Relaxed surfaces of Nb (Im-3m)

Miller indices refer to the conventional cell with roughly a = 3.3 Å. A slab's termination, or an adsorbate's site, needn't be the most stable one. Unless it was free, the lattice is the bulk crystal's, which may come from another functional.

A (110) slab with H added as an adsorbate (HNb16), relaxed in r2SCAN with the first 8 atoms held:
17
Lattice="5.7198 0 0 -1.9066 5.3926 0 0 0 21.7852" pbc="T T F"
Nb 0 0 6.247
Nb 2.86 0 6.247
Nb -0.953 2.696 6.247
Nb 1.907 2.696 6.247
Nb 0.953 1.348 8.465
Nb 3.813 1.348 8.465
Nb 0 4.044 8.465
Nb 2.86 4.044 8.465
Nb 0 0 10.778
Nb -0.951 2.697 10.835
Nb 0.954 5.391 10.835
Nb 1.907 2.696 10.855
Nb 3.856 1.318 13.031
Nb -0.016 4.056 13.048
Nb 0.951 1.357 13.084
Nb 2.85 4.044 13.084
H 1.42 3.04 14.141

A (110) slab with H added as an adsorbate (HNb16), relaxed in r2SCAN with the first 8 atoms held:
17
Lattice="5.7198 0 0 -1.9066 5.3926 0 0 0 21.7852" pbc="T T F"
Nb 0 0 6.247
Nb 2.86 0 6.247
Nb -0.953 2.696 6.247
Nb 1.907 2.696 6.247
Nb 0.953 1.348 8.465
Nb 3.813 1.348 8.465
Nb 0 4.044 8.465
Nb 2.86 4.044 8.465
Nb 2.86 0 10.842
Nb -0.953 2.696 10.842
Nb 1.907 2.696 10.765
Nb 0 0 10.851
Nb 0.962 1.36 13.067
Nb 3.793 1.362 13.052
Nb 0.02 4.03 13.052
Nb 2.851 4.032 13.067
H 0 0 14.167

A (110) slab with N added as an adsorbate (NNb16), relaxed in r2SCAN with the first 8 atoms held:
17
Lattice="5.7198 0 0 -1.9066 5.3926 0 0 0 21.7852" pbc="T T F"
Nb 0 0 6.247
Nb 2.86 0 6.247
Nb -0.953 2.696 6.247
Nb 1.907 2.696 6.247
Nb 0.953 1.348 8.465
Nb 3.813 1.348 8.465
Nb 0 4.044 8.465
Nb 2.86 4.044 8.465
Nb 2.86 0 10.816
Nb -0.953 2.696 10.816
Nb 1.907 2.696 10.782
Nb 0 0 10.887
Nb 3.942 1.257 13.026
Nb -0.129 4.136 13.026
N 0 0 13.199
Nb 1.136 1.607 13.237
Nb 2.677 3.786 13.237

A (110) slab with N added as an adsorbate (NNb16), relaxed in r2SCAN with the first 8 atoms held:
17
Lattice="5.7198 0 0 -1.9066 5.3926 0 0 0 21.7852" pbc="T T F"
Nb 0 0 6.247
Nb 2.86 0 6.247
Nb -0.953 2.696 6.247
Nb 1.907 2.696 6.247
Nb 0.953 1.348 8.465
Nb 3.813 1.348 8.465
Nb 0 4.044 8.465
Nb 2.86 4.044 8.465
Nb -0.927 2.678 10.769
Nb 1.939 2.674 10.85
Nb -1.875 5.37 10.85
Nb 0.97 5.381 10.822
Nb 2.916 4.005 12.964
Nb 3.936 1.351 13.123
Nb 0.038 3.928 13.123
Nb 1.119 1.231 13.229
N -0.322 2.25 14.144

A (110) slab (Nb16), relaxed in r2SCAN with the first 8 atoms held:
16
Lattice="5.7198 0 0 -1.9066 5.3926 0 0 0 21.7852" pbc="T T F"
Nb 0 0 6.247
Nb 2.86 0 6.247
Nb -0.953 2.696 6.247
Nb 1.907 2.696 6.247
Nb 0.953 1.348 8.465
Nb 3.813 1.348 8.465
Nb 0 4.044 8.465
Nb 2.86 4.044 8.465
Nb 0 0 10.827
Nb 2.86 0 10.825
Nb -0.953 2.696 10.825
Nb 1.907 2.696 10.825
Nb 0.954 1.349 13.029
Nb 3.816 1.346 13.028
Nb -0.003 4.047 13.028
Nb 2.859 4.043 13.029
